Relaxed crystal structures

Zn4TeS3 (I-42m), relaxed in r2SCAN+rVV10:
{"group": "I-42m", "cell": {"a": 5.553, "c": 11.063}, "sites": [["Te", "2a", 0, 0, 0], ["S", "2b", 0, 0, 0.5], ["S", "4d", 0, 0.5, 0.25], ["Zn", "8i", 0.2695, 0.2695, 0.1329]]}

Zn2SnP2Te (I-4m2), relaxed in r2SCAN+rVV10:
{"group": "I-4m2", "cell": {"a": 4.078, "c": 17.385}, "sites": [["Sn", "2a", 0, 0, 0], ["P", "4f", 0, 0.5, 0.0871], ["Zn", "4e", 0, 0, 0.3437], ["Te", "2d", 0, 0.5, 0.75]]}

ZnSnP2 (P-4m2), relaxed in r2SCAN+rVV10:
{"group": "P-4m2", "cell": {"a": 3.989, "c": 5.614}, "sites": [["Sn", "1a", 0, 0, 0], ["Zn", "1c", 0.5, 0.5, 0.5], ["P", "2g", 0, 0.5, 0.2737]]}

Zn2GeP2Te (I-4m2), relaxed in r2SCAN+rVV10:
{"group": "I-4m2", "cell": {"a": 3.944, "c": 17.143}, "sites": [["Ge", "2a", 0, 0, 0], ["P", "4f", 0, 0.5, 0.0791], ["Zn", "4e", 0, 0, 0.3477], ["Te", "2d", 0, 0.5, 0.75]]}

Zn3Sn2P4Te (I-4m2), relaxed in r2SCAN+rVV10:
{"group": "I-4m2", "cell": {"a": 4.041, "c": 28.63}, "sites": [["Zn", "2a", 0, 0, 0], ["P", "4f", 0, 0.5, 0.0437], ["Sn", "4e", 0, 0, 0.4032], ["P", "4f", 0, 0.5, 0.8499], ["Zn", "4e", 0, 0, 0.1927], ["Te", "2c", 0, 0.5, 0.25]]}

BeZn2SnP2Te2 (P-4m2), relaxed in r2SCAN+rVV10:
{"group": "P-4m2", "cell": {"a": 4.054, "c": 11.518}, "sites": [["Sn", "1a", 0, 0, 0], ["P", "2g", 0, 0.5, 0.1321], ["Zn", "2f", 0.5, 0.5, 0.2374], ["Te", "2g", 0, 0.5, 0.6194], ["Be", "1d", 0, 0, 0.5]]}

Zn3Sn2P4Te (F222), relaxed in r2SCAN+rVV10:
{"group": "F222", "cell": {"a": 5.715, "b": 28.568, "c": 17.181}, "sites": [["Zn", "4a", 0, 0, 0], ["Sn", "8f", 0, 0.1987, 0], ["Sn", "8f", 0, 0.4012, 0], ["Sn", "8g", 0, 0, 0.3325], ["Zn", "16k", 0.9875, 0.0957, 0.1618], ["Zn", "16k", 0.4985, 0.1992, 0.1558], ["P", "16k", 0.2307, 0.0487, 0.0826], ["P", "16k", 0.7514, 0.1482, 0.0884], ["P", "8h", 0.25, 0.25, 0.0865], ["P", "8i", 0.25, 0.9468, 0.25], ["Te", "8i", 0.25, 0.148, 0.25], ["Te", "4d", 0.25, 0.25, 0.75]]}

Zn3Sn2P4Te (Cmc21), relaxed in r2SCAN+rVV10:
{"group": "Cmc2_1", "cell": {"a": 4.023, "b": 35.036, "c": 6.635}, "sites": [["Zn", "4a", 0, 0.9666, 0], ["Zn", "4a", 0, 0.1597, 0.0041], ["Zn", "4a", 0, 0.772, 0.9802], ["Sn", "4a", 0, 0.5645, 0], ["Sn", "4a", 0, 0.3698, 0.0012], ["P", "4a", 0, 0.9706, 0.3613], ["P", "4a", 0, 0.165, 0.36], ["P", "4a", 0, 0.562, 0.3831], ["P", "4a", 0, 0.3673, 0.3832], ["Te", "4a", 0, 0.7694, 0.3692]]}
